Relaxed structures: amorphous Sn56In39Si5 oxide

A learned potential made each cell by melting and quenching, and DFT then relaxed it at 0 K.

A cell of the glass, with its volume free (In14O65Si2Sn20), relaxed in r2SCAN+rVV10:
101
Lattice="10.8509 0 0 0 10.8509 0 0 0 10.8509" pbc="T T T"
O 6.512 5.951 0.107
In 7.922 1.017 0.222
O 4.119 4.196 0.167
Sn 8.704 5.794 0.19
Sn 5.55 7.821 0.223
O 4.482 9.6 0.163
Si 1.128 5.927 0.351
In 9.699 8.908 0.539
Sn 4.771 0.716 0.742
O 2.04 0.148 0.898
Sn 2.544 3.046 0.869
Sn 5.995 4.164 0.947
O 0.898 7.436 0.872
In 2.609 8.764 0.874
O 6.297 2.183 1.118
O 7.934 9.974 1.212
O 3.915 7.118 1.272
O 8.032 4.322 1.43
O 1.924 5.056 1.542
Sn 0.193 0.716 1.713
O 8.992 7.142 1.663
O 9.23 1.63 1.823
O 3.758 2.013 2.138
O 6.338 7.847 2.085
O 0.946 2.626 2.155
O 10.647 9.611 2.325
O 5.4 10.684 2.452
O 5.333 4.681 2.731
O 2.817 9.124 2.917
In 8.983 3.323 3.002
O 10.416 5.13 2.999
Sn 7.038 9.482 2.967
In 4.772 6.761 3.11
O 1.242 0.5 3.484
Sn 1.477 5.53 3.531
Sn 9.332 6.749 3.579
In 4.692 3.035 3.781
Sn 1.061 9.353 3.895
Sn 4.109 10.364 3.976
O 2.616 3.768 4.073
O 8.383 8.385 4.111
Sn 1.227 2.315 4.23
O 0.375 7.413 4.222
O 3.085 6.39 4.287
O 7.619 10.842 4.336
O 7.154 3.063 4.414
O 5.424 8.968 4.452
O 10.19 2.826 4.632
O 4.895 1.212 4.788
O 5.982 6.443 4.756
O 8.658 5.384 4.966
O 2.686 9.921 5.271
Sn 6.852 1.388 5.545
O 0.016 10.018 5.488
O 1.036 5.191 5.564
Sn 6.779 4.887 5.662
O 4.991 3.92 5.771
In 8.84 9.649 5.772
O 1.828 1.81 6.006
In 3.151 4.908 6.047
In 9.971 4.168 6.251
In 5.504 7.835 6.262
O 8.599 0.857 6.489
In 0.47 7.057 6.613
Sn 1.547 10.799 6.673
O 9.447 7.862 6.857
O 7.784 3.671 7.024
O 7.222 9.054 7.026
O 3.703 6.62 7.171
O 1.628 8.63 7.179
O 5.952 1.083 7.338
O 6.708 6.302 7.251
O 4.707 9.303 7.613
O 10.495 2.813 7.752
O 10.606 5.506 7.781
O 3.041 3.82 7.978
O 0.253 0.165 8.215
O 2.865 0.477 8.151
Sn 9.406 1.242 8.254
In 4.334 2.077 8.334
Sn 8.089 7.368 8.256
Sn 3.173 8.302 8.377
Sn 6.394 10.198 8.51
Si 7.462 3.798 8.649
O 5.846 3.759 8.936
In 0.798 4.102 8.93
In 4.099 5.233 9.167
O 8.207 5.164 9.151
O 8.326 10.694 9.167
O 8.227 2.545 9.41
O 6.772 8.421 9.537
O 4.322 7.21 9.578
Sn 1.613 0.411 9.789
O 1.982 5.679 9.821
O 2.017 9.194 9.751
O 9.253 7.466 9.908
O 5.983 0.648 9.959
O 3.559 1.703 10.315
O 1.166 2.506 10.265
O 10.463 0.046 10.73
O 10.602 5.097 10.837

A cell of the glass, with its volume free (In14O65Si2Sn20), relaxed in r2SCAN+rVV10:
101
Lattice="10.9015 0 0 0 10.9015 0 0 0 10.9015" pbc="T T T"
In 8.655 4.791 0.119
O 4.606 10.069 0.102
Sn 0.71 6.264 0.546
O 9.632 6.76 0.47
O 7.049 0.663 0.647
O 10.15 0.774 0.616
Sn 5.032 6.028 0.809
In 3.234 8.72 0.792
O 1.208 8.134 0.927
O 1.842 0.032 0.983
O 7.002 5.766 1.169
In 10.818 9.719 1.304
O 4.117 4.22 1.401
Sn 7.985 7.724 1.422
In 8.576 1.817 1.5
In 5.199 0.482 1.572
O 3.497 6.85 1.819
O 8.943 3.844 2.001
O 6.056 8.043 2.013
O 9.047 9.188 2.141
O 0.845 5.849 2.475
O 3.734 1.641 2.574
O 6.409 2.749 2.636
O 3.725 9.741 2.682
Sn 7.444 4.74 3.002
Sn 2.252 0.283 3.143
O 8.565 6.441 3.148
O 0.552 10.056 3.243
Sn 4.499 3.394 3.26
O 1.067 1.902 3.426
O 6.251 10.822 3.367
Sn 2.535 6.378 3.48
O 8.766 1.165 3.577
O 5.543 5.165 3.61
Sn 5.443 8.945 3.697
O 2.877 4.445 4.1
In 10.37 6.944 4.085
Sn 6.935 1.625 4.323
O 4.011 7.46 4.431
In 9.88 10.534 4.469
Sn 1.227 3.3 4.739
O 7.767 3.683 4.702
O 0.012 4.886 4.732
O 1.396 7.465 4.689
O 6.668 7.702 4.895
O 5.077 2.351 4.978
O 9.389 8.605 5.009
O 2.333 10.623 5.111
O 4.843 9.719 5.426
In 5.251 6.316 5.677
Sn 9.316 4.224 5.764
O 10.5 2.627 5.924
In 2.889 8.697 5.922
O 7.368 0.9 6.163
O 2.364 2.583 6.216
O 9.209 6.13 6.286
Sn 8.076 7.87 6.354
O 10.354 0.162 6.543
O 5.303 4.545 6.602
In 1.586 0.618 6.79
Sn 4.336 2.839 6.893
O 3.309 6.748 6.938
Sn 5.794 10.6 6.914
O 4.125 0.876 7.298
Sn 9.247 1.626 7.34
O 6.524 6.768 7.449
O 1.448 9.334 7.354
O 8.524 3.502 7.456
O 7.266 9.335 7.457
O 9.468 8.158 7.881
O 4.452 9.239 7.918
O 0.768 4.727 8.126
O 5.973 2.694 8.242
In 6.665 4.681 8.267
O 3.312 3.925 8.423
In 9.988 6.256 8.37
Sn 2.553 5.861 8.471
O 8.476 0.736 8.916
O 2.122 0.776 8.86
O 10.755 2.271 8.893
Si 1.177 8.914 8.89
O 5.97 10.881 8.948
O 0.936 7.251 9.009
In 5.922 8.154 9.018
O 8.247 5.619 9.194
In 8.753 9.615 9.155
Sn 3.907 10.754 9.264
Si 0.591 3.645 9.382
O 2.526 9.195 9.716
O 0.002 9.83 9.66
Sn 6.716 1.611 9.786
O 5.33 4.792 10.058
O 4.541 7.371 10.337
Sn 0.849 0.972 10.381
O 1.712 2.922 10.41
Sn 3.734 3.554 10.401
O 10.713 4.619 10.445
O 2.415 5.495 10.444
O 7.542 8.453 10.39
O 4.562 1.747 10.462
O 7.941 2.944 10.539

A cell of the glass, with its volume free (In14O65Si2Sn20), relaxed in r2SCAN+rVV10:
101
Lattice="10.8991 0 0 0 10.8991 0 0 0 10.8991" pbc="T T T"
O 6.659 3.147 0.006
O 9.588 5.301 0.2
O 6.529 6.024 0.34
O 6.46 8.706 0.367
In 10.472 0.833 0.539
O 8.996 2.357 0.496
O 3.943 4.847 0.5
Si 5.611 7.366 0.645
O 3.568 10.06 0.605
O 9.147 7.958 0.756
O 3.085 2.248 0.904
Sn 7.964 9.706 1.118
In 4.745 0.825 1.227
O 2 7.632 1.337
Sn 0.207 8.577 1.496
O 9.895 10.165 1.796
In 7.385 2.317 1.926
O 6.755 0.291 2.015
In 8.839 5.512 2.047
O 4.841 7.346 2.04
O 2.003 5.017 2.121
Sn 3.568 3.771 2.27
O 0.437 1.606 2.406
In 3.469 8.827 2.444
O 5.264 2.555 2.549
O 7.775 3.971 2.945
O 10.472 7.104 2.992
O 1.441 9.562 3.045
O 3.77 0.129 3.061
O 7.9 9.18 3.137
O 10.36 4.298 3.218
Sn 1.869 0.663 3.493
O 7.78 6.429 3.538
O 8.556 1.403 3.577
Sn 0.903 5.657 3.599
O 4.523 4.997 3.685
O 2.791 2.575 3.812
Sn 10.237 2.425 3.957
O 2.21 7.06 4.244
In 6.561 4.786 4.34
O 4.54 8.461 4.262
Sn 7.571 10.718 4.389
In 4.619 1.82 4.517
Sn 8.721 7.867 4.471
O 5.717 0.144 5.039
O 0.667 1.307 5.021
Sn 4.066 6.56 4.958
O 10.181 9.1 5.138
In 1.281 8.676 5.309
O 0.597 5.125 5.546
O 2.547 10.376 5.495
O 5.988 3.037 5.577
O 5.925 6.278 5.665
O 7.613 9.102 5.708
O 9.6 3.075 5.776
Sn 4.44 9.67 5.821
O 8.351 0.649 6.161
O 3.304 5.088 6.212
O 8.841 6.776 6.207
O 7.736 4.518 6.516
Sn 9.705 4.996 6.473
O 3.786 1.599 6.645
O 3.694 7.854 6.583
Sn 7.821 2.487 6.748
In 1.635 1.202 6.924
O 1.025 7.377 6.984
In 9.251 9.826 6.981
In 4.406 3.604 7.178
Sn 1.694 5.421 7.388
Sn 6.997 6.296 7.378
O 0.389 10.467 7.485
O 1.961 3.215 7.845
O 4.738 9.895 7.756
O 6.491 1.856 8.082
O 10.74 5.02 8.16
O 5.601 5.024 8.267
O 6.214 7.796 8.319
Sn 4.256 7.916 8.528
In 4.731 0.868 8.57
O 8.861 2.602 8.571
O 9.478 8.55 8.622
In 0.686 8.657 8.593
O 8.296 5.772 8.79
O 2.859 6.225 8.846
O 2.65 9.016 9.227
O 4.253 3.041 9.273
O 2.744 0.691 9.43
Sn 7.579 1.625 9.865
In 10.168 3.727 9.883
Sn 9.346 6.961 9.92
O 0.478 2.013 10.002
Sn 2.339 2.773 9.954
Sn 5.531 4.573 10.204
O 0.464 7.281 10.225
O 5.809 0.637 10.334
Si 2.496 10.219 10.322
O 1.372 4.488 10.371
O 8.588 10.836 10.394
O 4.343 7.325 10.459
Sn 2.344 6.165 10.886
O 0.957 10.075 10.867

A cell of the glass, with its volume free (In14O63SiSn20), relaxed in r2SCAN+rVV10:
98
Lattice="10.8662 0 0 0 10.8662 0 0 0 10.8662" pbc="T T T"
Sn 3.339 3.68 0.003
O 2.268 2.059 0.144
In 8.557 0.085 0.153
Sn 0.495 5.756 0.26
O 4.827 10.577 0.382
O 10.265 9.365 0.517
O 4.886 2.536 0.612
O 7.469 1.869 0.819
O 6.666 7.489 0.995
Sn 8.628 8.108 1.03
O 2.123 4.823 1.061
O 7.421 4.581 1.181
In 3.206 0.681 1.423
In 4.917 8.712 1.357
O 10.144 4.442 1.539
Sn 1.163 9.225 1.495
Sn 5.827 5.759 1.597
O 1.029 7.156 1.755
O 8.052 9.922 1.958
O 1.068 0.447 2.077
O 4.254 6.896 2.161
O 3.081 9.526 2.377
In 6.179 2.401 2.45
O 9.134 6.946 2.537
O 4.941 4.212 2.728
Sn 8.548 5.007 2.798
In 2.785 5.622 2.893
O 4.153 1.317 3.21
O 0.03 9.222 3.242
O 5.786 9.571 3.174
O 6.861 6.082 3.443
Si 7.294 10.17 3.393
O 2.066 3.719 3.59
O 7.046 0.882 3.734
Sn 0.12 0.243 3.814
O 7.445 3.535 3.845
In 10.725 7.242 3.781
O 9.723 1.771 4.079
O 9.952 5.045 4.328
In 4.144 10.16 4.307
O 1.661 6.609 4.442
In 0.258 3.284 4.458
O 8.219 9.494 4.515
Sn 3.272 2.531 4.631
Sn 5.8 4.872 4.61
O 1.49 1.405 4.837
O 3.98 5.714 4.75
O 5.094 3.121 5.261
O 2.469 9.294 5.314
In 7.939 1.995 5.412
O 4.965 8.338 5.447
Sn 3.168 7.376 5.472
O 9.717 7.327 5.642
O 0.093 10.337 5.721
O 3.689 0.753 5.908
Sn 9.321 9.247 6.178
O 6.276 5.834 6.339
Sn 9.709 5.373 6.416
O 2.761 3.331 6.529
O 10.728 3.574 6.5
O 8.088 3.912 6.46
Sn 1.837 0.121 6.569
O 6.325 1.356 6.671
O 8.651 0.213 6.759
Sn 5.778 7.68 7.131
In 4.498 2.282 7.249
O 0.671 5.867 7.331
O 7.6 8.638 7.284
O 3.361 7.144 7.498
Sn 6.93 10.66 7.687
Sn 1.298 3.876 7.896
O 1.34 1.579 8.008
Sn 6.971 4.733 7.993
O 8.599 5.951 8.001
O 10.342 8.791 7.951
O 5.296 9.505 8.023
In 1.274 7.791 8.129
O 2.289 9.763 8.123
O 5.435 3.554 8.573
O 5.814 6.454 8.74
O 4.465 1.123 9.007
O 2.925 4.458 9.043
In 8.869 7.733 8.954
O 7.266 0.637 9.402
O 7.74 3.534 9.449
Sn 3.81 6.39 9.427
Sn 3.904 10.068 9.469
O 0.185 4.177 9.704
In 0.931 0.891 9.923
O 1.782 6.839 9.889
Sn 6.217 2.206 10.002
O 4.121 8.198 10.214
O 7.962 9.063 10.191
O 9.974 1.464 10.508
O 9.611 6.709 10.639
O 2.098 10.199 10.706
In 9.244 3.402 10.814
O 4.674 5.227 10.834

A cell of the glass, with its volume free (In14O65Si2Sn20), relaxed in r2SCAN+rVV10:
101
Lattice="10.92 0 0 0 10.92 0 0 0 10.92" pbc="T T T"
O 8.336 3.761 0.093
In 6.14 8.499 0.101
Sn 1.06 0.014 0.155
O 5.604 4.842 0.192
O 1.909 6.411 0.249
O 10.173 6.448 0.226
Sn 8.634 0.23 0.441
O 2.299 1.618 0.357
O 10.437 1.33 0.631
O 3.14 3.918 0.816
Sn 3.865 5.799 0.843
O 4.315 7.71 0.782
O 7.337 6.82 0.873
O 5.166 1.817 1.041
In 9.376 8.13 1.221
In 6.651 3.283 1.466
O 0.138 4.026 1.651
In 3.85 9.574 1.85
O 1.675 10.035 1.802
O 7.819 1.431 1.857
Sn 0.895 5.961 1.946
O 6.062 9.531 2.049
O 9.473 10.076 2.04
Sn 3.48 2.281 2.129
Si 7.145 6.337 2.491
O 2.892 6.034 2.626
O 0.093 7.792 2.589
O 7.402 4.775 2.726
O 3.706 0.434 3.055
O 8.37 7.273 3.066
O 4.95 3.382 3.23
O 5.799 6.888 3.226
Sn 0.188 9.792 3.29
O 2.195 2.764 3.575
Sn 8.499 1.047 3.686
O 9.099 3.012 3.741
In 0.209 3.221 3.66
O 0.311 5.387 3.767
O 4.13 8.762 3.911
O 10.467 0.685 3.976
Sn 6.221 8.971 3.967
O 7.845 10.194 4.248
In 3.798 6.704 4.396
In 9.833 6.696 4.429
O 1.662 9.458 4.534
Si 4.953 3.711 4.832
O 7.066 1.913 4.922
Sn 3.343 10.473 4.89
O 10.192 8.618 5.097
Sn 7.995 3.763 5.217
O 3.651 4.658 5.283
O 6.219 4.556 5.385
O 5.295 10.495 5.382
O 7.079 8.083 5.548
O 2.161 0.952 5.729
O 2.11 6.902 5.692
O 4.563 2.406 5.791
O 0.456 3.4 5.797
In 2.428 2.987 5.858
O 9.132 5.34 5.851
In 8.572 9.526 6.097
In 1.019 8.504 6.393
O 4.701 6.876 6.462
Sn 5.94 1.068 6.579
O 8.95 2.892 6.745
O 2.79 9.694 6.935
O 7.762 0.276 7.086
Sn 10.371 4.259 7.309
Sn 3.06 6.105 7.3
O 10.809 10.302 7.258
In 6.539 7.329 7.416
Sn 1.607 0.404 7.568
O 1.204 5.292 7.681
O 6.596 2.581 7.89
O 8.382 8.467 7.9
O 1.959 2.309 8.059
O 4.977 0.16 8.202
O 0.148 7.856 8.261
Sn 8.396 1.708 8.36
O 6.992 5.635 8.564
O 3.642 4.746 8.676
O 9.816 5.505 8.786
O 2.639 7.378 8.778
In 3.778 9.185 8.795
Sn 9.855 9.292 8.921
O 9.997 2.788 8.956
In 5.629 4.175 8.977
O 5.591 8.206 9.034
O 9.461 0.27 9.398
O 4.427 2.523 9.44
O 2.014 10.527 9.36
Sn 0.741 6.326 9.463
Sn 2.615 3.188 9.826
O 0.936 4.214 10.032
Sn 5.257 0.9 10.105
O 7.241 1.181 10.133
In 8.281 5.687 10.194
O 10.799 9.305 10.703
O 4.463 10.118 10.748
O 8.111 9.259 10.753
Sn 10.299 3.273 10.909

A cell of the glass, with its volume free (In14O65Si2Sn20), relaxed in r2SCAN+rVV10:
101
Lattice="11.0572 0 0 0 11.0572 0 0 0 11.0572" pbc="T T T"
Sn 7.312 3.481 0.087
O 10.665 1.297 0.337
O 1.512 4.654 0.392
In 3.478 3.682 0.582
O 7.635 1.546 0.738
Sn 5.32 8.669 0.744
O 1.883 7.659 0.908
O 4.851 6.68 0.986
O 9.323 7.222 0.965
O 5.589 4.059 1.103
O 8.726 4.356 1.126
O 3.828 9.801 1.429
O 5.029 1.339 1.742
Sn 8.883 9.092 1.714
Sn 1.778 9.515 1.714
O 1.793 0.464 1.923
In 1.553 5.938 2.089
O 6.801 9.001 2.135
In 10.693 0.759 2.3
O 3.241 4.758 2.393
O 10.885 9.562 2.417
Sn 8.903 5.761 2.462
Sn 6.901 0.945 2.567
Sn 5.144 5.378 2.642
O 6.98 6.289 2.635
O 8.693 10.927 2.672
O 10.812 5.383 2.911
Sn 3.665 0.374 2.958
O 4.687 7.283 3.501
O 8.96 7.858 3.483
O 11.045 2.152 3.71
O 1.396 7.333 3.706
O 2.591 9.764 3.663
O 5.501 10.942 3.807
O 2.82 1.891 3.929
O 7.679 2.122 3.939
Sn 6.693 7.881 3.894
O 5.504 4.311 4.272
O 8.674 4.804 4.341
Si 1.39 2.293 4.508
Sn 3.065 8.005 4.543
In 10.707 8.69 4.489
In 10.66 4.994 4.939
O 1.472 3.864 5.069
O 7.315 9.218 5.244
In 8.692 1.028 5.34
Sn 7.015 4.538 5.5
O 6.77 6.615 5.478
O 10.049 10.578 5.524
O 4.551 8.739 5.627
Sn 5.682 10.355 5.82
O 10.395 6.943 5.944
O 1.057 1.558 5.997
O 1.11 9.022 5.973
O 3.914 0.268 6.087
O 3.03 6.811 6.197
O 6.845 0.747 6.319
In 8.322 7.332 6.642
O 10.668 4.142 6.839
O 8.451 2.504 6.941
O 5.935 3.548 6.992
In 0.513 10.77 7.022
Sn 1.358 3.23 7.124
O 8.121 5.249 7.135
In 1.164 7.207 7.125
O 3.285 2.642 7.295
Si 3.57 0.996 7.465
Sn 4.332 7.989 7.511
O 5.839 9.286 7.701
In 4.237 4.454 7.821
O 2.039 5.04 7.852
Sn 6.695 1.881 7.973
Sn 9.194 3.928 8.145
O 5.236 6.306 8.064
O 2.541 8.683 8.094
O 2.228 0.43 8.186
O 4.882 0.868 8.414
O 8.656 8.064 8.503
O 10.656 0.35 8.824
O 7.728 0.375 8.877
O 0.759 2.992 9.054
O 0.896 6.986 9.282
In 7.221 9.462 9.278
O 10.027 5.254 9.406
Sn 0.945 4.962 9.634
O 8.706 2.765 9.688
O 6.015 2.642 9.779
O 3.94 4.81 9.884
O 7.169 5.174 9.955
O 4.206 7.985 9.96
Sn 2.223 8.284 10.034
In 1.28 1 10.079
In 8.673 6.698 10.128
Sn 9.153 0.771 10.214
Sn 5.411 6.164 10.154
O 6.753 7.737 10.502
In 4.959 0.991 10.631
O 3.083 1.884 10.73
O 1.508 9.974 10.739
O 5.881 10.255 10.729
O 8.835 9.903 10.921
